Relaxed structures from a DFT study of Cu(CH3NC(CH3)NCH2) adsorbed on Cu(111)

They can include metastable forms and reference structures, such as a clean host or a free molecule. Learned potentials proposed many of the starting structures, and made any amorphous part.

A slab (C4Cu65H8N2), relaxed in rev-vdW-DF2 with the first 32 atoms held:
79
Lattice="10.2041 0 0 -5.102 8.837 0 0 0 25" pbc="T T F"
Cu 1.276 0.736 6
Cu 3.826 0.736 6
Cu 6.378 0.736 6
Cu 8.929 0.736 6
Cu 0 2.946 6
Cu 2.551 2.946 6
Cu 5.102 2.946 6
Cu 7.653 2.946 6
Cu -1.276 5.155 6
Cu 1.275 5.155 6
Cu 3.826 5.155 6
Cu 6.378 5.155 6
Cu -2.551 7.364 6
Cu 0 7.364 6
Cu 2.551 7.364 6
Cu 5.102 7.364 6
Cu 0 0 8.083
Cu 2.551 0 8.083
Cu 5.102 0 8.083
Cu 7.653 0 8.083
Cu -1.276 2.209 8.083
Cu 1.275 2.209 8.083
Cu 3.826 2.209 8.083
Cu 6.378 2.209 8.083
Cu -2.551 4.418 8.083
Cu 0 4.418 8.083
Cu 2.551 4.418 8.083
Cu 5.102 4.418 8.083
Cu -3.827 6.628 8.083
Cu -1.276 6.628 8.083
Cu 1.276 6.628 8.083
Cu 3.826 6.628 8.083
Cu -0.045 1.495 10.126
Cu 2.529 1.49 10.132
Cu 5.079 1.485 10.149
Cu 7.628 1.487 10.146
Cu 1.241 3.69 10.146
Cu 3.801 3.696 10.147
Cu 6.356 3.696 10.149
Cu -0.03 5.908 10.142
Cu 2.527 5.917 10.146
Cu 5.076 5.901 10.131
Cu 3.785 8.128 10.125
Cu -1.306 3.729 10.185
Cu -2.575 5.93 10.2
Cu -3.841 8.109 10.156
Cu -1.321 8.102 10.201
Cu 1.22 8.104 10.184
Cu 1.248 0.836 12.143
Cu 5.003 7.335 12.14
Cu 3.805 0.788 12.191
Cu 6.345 0.753 12.208
Cu -0.036 2.961 12.225
Cu 2.531 2.976 12.213
Cu 5.077 2.96 12.22
Cu 7.622 2.966 12.209
Cu 1.285 5.149 12.175
Cu 6.322 5.148 12.191
Cu 3.79 5.156 12.213
Cu 2.52 7.387 12.224
Cu 8.893 0.757 12.252
Cu -1.264 5.195 12.288
Cu -0.028 7.335 12.285
Cu -2.71 7.457 12.357
C -0.997 6.459 14.042
Cu -4.933 8.732 14.031
N -2.237 7.171 14.213
H -0.992 5.438 14.48
H -0.111 6.988 14.458
C -2.777 7.448 15.403
N -3.934 8.105 15.511
H -1.111 6.529 16.442
H 9.868 0.054 16.733
C -2.07 7.008 16.663
C -4.478 8.37 16.839
H -2.694 6.296 17.224
H -1.888 7.868 17.323
H 1.284 0.18 17.445
H 5.537 7.445 17.411

A slab (C4Cu65H8N2), relaxed in rev-vdW-DF2 with the first 32 atoms held:
79
Lattice="10.2041 0 0 -5.102 8.837 0 0 0 25" pbc="T T F"
Cu 1.276 0.736 6
Cu 3.826 0.736 6
Cu 6.378 0.736 6
Cu 8.929 0.736 6
Cu 0 2.946 6
Cu 2.551 2.946 6
Cu 5.102 2.946 6
Cu 7.653 2.946 6
Cu -1.276 5.155 6
Cu 1.275 5.155 6
Cu 3.826 5.155 6
Cu 6.378 5.155 6
Cu -2.551 7.364 6
Cu 0 7.364 6
Cu 2.551 7.364 6
Cu 5.102 7.364 6
Cu 0 0 8.083
Cu 2.551 0 8.083
Cu 5.102 0 8.083
Cu 7.653 0 8.083
Cu -1.276 2.209 8.083
Cu 1.275 2.209 8.083
Cu 3.826 2.209 8.083
Cu 6.378 2.209 8.083
Cu -2.551 4.418 8.083
Cu 0 4.418 8.083
Cu 2.551 4.418 8.083
Cu 5.102 4.418 8.083
Cu -3.827 6.628 8.083
Cu -1.276 6.628 8.083
Cu 1.276 6.628 8.083
Cu 3.826 6.628 8.083
Cu 2.514 1.494 10.149
Cu 5.069 1.493 10.144
Cu 7.627 1.492 10.139
Cu 1.243 3.701 10.149
Cu 1.247 8.114 10.137
Cu 3.799 8.117 10.139
Cu -0.034 1.491 10.156
Cu -1.307 3.699 10.158
Cu 3.791 3.705 10.151
Cu 6.348 3.7 10.159
Cu -2.583 5.909 10.157
Cu -0.031 5.908 10.154
Cu 2.519 5.914 10.158
Cu 5.068 5.914 10.166
Cu -3.864 8.119 10.164
Cu -1.308 8.118 10.154
Cu 1.245 0.762 12.224
Cu 3.78 0.761 12.208
Cu 6.315 0.771 12.177
Cu 8.913 0.756 12.22
Cu -0.033 2.971 12.224
Cu 2.512 2.97 12.224
Cu 5.057 2.974 12.212
Cu 7.62 2.959 12.224
Cu -1.311 5.175 12.227
Cu 1.238 5.174 12.219
Cu 3.789 5.173 12.226
Cu 6.343 5.177 12.226
Cu -2.587 7.385 12.225
Cu -0.034 7.386 12.208
Cu 2.526 7.377 12.225
Cu 5.059 7.391 12.253
Cu 7.579 0.075 14.111
H 3.172 1.018 15.015
H -0.61 7.292 15.028
H 6.035 2.727 15.169
H 1.095 6.991 15.468
N 6.546 0.712 15.626
H 7.691 2.465 15.764
C 0.164 7.469 15.798
C 6.646 2.154 15.887
C 5.458 0.1 15.989
C 3.377 1.158 16.093
N 4.446 0.769 16.66
H 2.616 1.668 16.695
H -0.188 7.008 16.732
H 6.3 2.389 16.906

A slab (C4Cu65H8N2), relaxed in rev-vdW-DF2 with the first 32 atoms held:
79
Lattice="10.2041 0 0 -5.102 8.837 0 0 0 25" pbc="T T F"
Cu 1.276 0.736 6
Cu 3.826 0.736 6
Cu 6.378 0.736 6
Cu 8.929 0.736 6
Cu 0 2.946 6
Cu 2.551 2.946 6
Cu 5.102 2.946 6
Cu 7.653 2.946 6
Cu -1.276 5.155 6
Cu 1.275 5.155 6
Cu 3.826 5.155 6
Cu 6.378 5.155 6
Cu -2.551 7.364 6
Cu 0 7.364 6
Cu 2.551 7.364 6
Cu 5.102 7.364 6
Cu 0 0 8.083
Cu 2.551 0 8.083
Cu 5.102 0 8.083
Cu 7.653 0 8.083
Cu -1.276 2.209 8.083
Cu 1.275 2.209 8.083
Cu 3.826 2.209 8.083
Cu 6.378 2.209 8.083
Cu -2.551 4.418 8.083
Cu 0 4.418 8.083
Cu 2.551 4.418 8.083
Cu 5.102 4.418 8.083
Cu -3.827 6.628 8.083
Cu -1.276 6.628 8.083
Cu 1.276 6.628 8.083
Cu 3.826 6.628 8.083
Cu -0.037 1.503 10.147
Cu 5.08 1.489 10.148
Cu 2.519 5.905 10.149
Cu -3.875 8.129 10.114
Cu -1.296 8.118 10.115
Cu 1.264 8.118 10.119
Cu 3.792 8.117 10.139
Cu 2.53 1.487 10.158
Cu 7.617 1.502 10.155
Cu -1.32 3.719 10.195
Cu 1.245 3.699 10.152
Cu 3.799 3.698 10.152
Cu 6.358 3.703 10.173
Cu -2.576 5.888 10.169
Cu -0.063 5.886 10.196
Cu 5.096 5.893 10.182
Cu -2.645 7.447 12.084
Cu 6.339 0.727 12.22
Cu 8.907 0.734 12.198
Cu 1.231 0.779 12.22
Cu 3.805 0.758 12.245
Cu -0.018 2.976 12.199
Cu 2.521 2.967 12.22
Cu 5.048 2.95 12.189
Cu 1.254 5.17 12.22
Cu 3.796 5.17 12.223
Cu 0.034 7.407 12.152
Cu 2.535 7.375 12.214
Cu 5.048 7.392 12.2
Cu 7.615 2.888 12.253
Cu 6.345 5.192 12.3
Cu -1.31 5.294 12.44
Cu -1.359 7.852 14.004
C 7.6 3.509 14.146
N -2.48 4.958 14.072
H -1.734 3.049 14.643
H 6.672 3.149 14.612
C -2.867 5.716 15.137
N -2.489 6.978 15.253
H 5.551 4.66 15.708
H 2.385 0.031 16.12
C 6.461 5.065 16.179
H -4.18 7.872 16.209
C -3.079 7.844 16.276
H 6.991 4.221 16.645
H 6.16 5.762 16.965
H -2.79 7.541 17.297

A slab (C4Cu65H8N2), relaxed in rev-vdW-DF2 with the first 32 atoms held:
79
Lattice="10.2041 0 0 -5.102 8.837 0 0 0 25" pbc="T T F"
Cu 1.276 0.736 6
Cu 3.826 0.736 6
Cu 6.378 0.736 6
Cu 8.929 0.736 6
Cu 0 2.946 6
Cu 2.551 2.946 6
Cu 5.102 2.946 6
Cu 7.653 2.946 6
Cu -1.276 5.155 6
Cu 1.275 5.155 6
Cu 3.826 5.155 6
Cu 6.378 5.155 6
Cu -2.551 7.364 6
Cu 0 7.364 6
Cu 2.551 7.364 6
Cu 5.102 7.364 6
Cu 0 0 8.083
Cu 2.551 0 8.083
Cu 5.102 0 8.083
Cu 7.653 0 8.083
Cu -1.276 2.209 8.083
Cu 1.275 2.209 8.083
Cu 3.826 2.209 8.083
Cu 6.378 2.209 8.083
Cu -2.551 4.418 8.083
Cu 0 4.418 8.083
Cu 2.551 4.418 8.083
Cu 5.102 4.418 8.083
Cu -3.827 6.628 8.083
Cu -1.276 6.628 8.083
Cu 1.276 6.628 8.083
Cu 3.826 6.628 8.083
Cu 5.069 1.49 10.148
Cu 7.62 1.489 10.149
Cu 6.344 3.7 10.149
Cu -2.579 5.909 10.135
Cu 5.068 5.907 10.137
Cu -3.856 8.122 10.139
Cu 3.796 8.118 10.149
Cu -0.03 1.49 10.16
Cu 2.518 1.49 10.16
Cu -1.308 3.703 10.159
Cu 1.245 3.7 10.157
Cu 3.794 3.702 10.16
Cu -0.034 5.91 10.161
Cu 2.521 5.908 10.162
Cu -1.311 8.119 10.156
Cu 1.242 8.118 10.153
Cu 1.238 0.752 12.233
Cu 3.792 0.761 12.22
Cu 6.339 0.758 12.221
Cu 8.887 0.76 12.218
Cu -0.037 2.967 12.223
Cu 2.514 2.967 12.228
Cu 5.063 2.96 12.217
Cu 7.616 2.958 12.206
Cu -1.32 5.18 12.239
Cu 1.239 5.174 12.225
Cu 3.798 5.18 12.236
Cu 6.344 5.157 12.195
Cu -2.577 7.388 12.214
Cu -0.035 7.387 12.221
Cu 2.509 7.387 12.218
Cu 5.048 7.395 12.198
Cu 6.324 6.62 14.103
H 6.996 4.302 15.143
H -1.334 4.32 15.282
H 4.341 7.993 15.489
C -2.3 4.711 15.62
N 5.981 6.792 15.992
C 4.819 7.589 16.39
N -2.336 5.569 16.571
C -3.502 6.218 16.915
H 4.08 6.981 16.936
H 5.119 8.434 17.031
C 6.405 6.309 18.381
H 5.398 5.921 18.592
H -3.78 7.357 18.719
H -3.06 5.739 18.953

A slab (C4Cu65H8N2), relaxed in rev-vdW-DF2 with the first 32 atoms held:
79
Lattice="10.2041 0 0 -5.102 8.837 0 0 0 25" pbc="T T F"
Cu 1.276 0.736 6
Cu 3.826 0.736 6
Cu 6.378 0.736 6
Cu 8.929 0.736 6
Cu 0 2.946 6
Cu 2.551 2.946 6
Cu 5.102 2.946 6
Cu 7.653 2.946 6
Cu -1.276 5.155 6
Cu 1.275 5.155 6
Cu 3.826 5.155 6
Cu 6.378 5.155 6
Cu -2.551 7.364 6
Cu 0 7.364 6
Cu 2.551 7.364 6
Cu 5.102 7.364 6
Cu 0 0 8.083
Cu 2.551 0 8.083
Cu 5.102 0 8.083
Cu 7.653 0 8.083
Cu -1.276 2.209 8.083
Cu 1.275 2.209 8.083
Cu 3.826 2.209 8.083
Cu 6.378 2.209 8.083
Cu -2.551 4.418 8.083
Cu 0 4.418 8.083
Cu 2.551 4.418 8.083
Cu 5.102 4.418 8.083
Cu -3.827 6.628 8.083
Cu -1.276 6.628 8.083
Cu 1.276 6.628 8.083
Cu 3.826 6.628 8.083
Cu -0.025 1.483 10.143
Cu 7.625 1.483 10.141
Cu -1.302 3.701 10.132
Cu 1.236 3.704 10.125
Cu 3.801 3.704 10.126
Cu 6.364 3.703 10.123
Cu 3.8 8.113 10.149
Cu 2.541 1.482 10.174
Cu 5.06 1.479 10.168
Cu -2.581 5.919 10.157
Cu -0.03 5.922 10.158
Cu 2.529 5.905 10.153
Cu 5.073 5.91 10.158
Cu -3.83 8.107 10.179
Cu -1.307 8.144 10.183
Cu 1.224 8.103 10.181
Cu 5.131 3.001 12.137
Cu 8.897 0.746 12.22
Cu 1.211 0.763 12.199
Cu 6.378 0.763 12.191
Cu -0.046 2.96 12.198
Cu 2.458 3.011 12.154
Cu 7.635 2.96 12.202
Cu -1.309 5.123 12.182
Cu 1.239 5.181 12.223
Cu 6.34 5.173 12.221
Cu 2.515 7.379 12.209
Cu 5.072 7.383 12.212
Cu 3.788 5.18 12.264
Cu -2.552 7.351 12.281
Cu -0.081 7.372 12.29
Cu 3.79 0.889 12.352
Cu 3.822 3.472 14.044
C -1.27 7.78 14.046
N 3.836 0.369 14.221
H -2.201 7.288 14.41
H -0.42 7.25 14.523
C 3.947 0.97 15.409
N 3.971 2.3 15.52
H -1.251 7.91 16.454
C 4.047 0.13 16.66
H 4.173 3.99 16.734
C 4.105 2.901 16.843
H 5.054 0.216 17.098
H 3.333 0.477 17.42
H 5.016 2.564 17.368
H 3.238 2.688 17.494
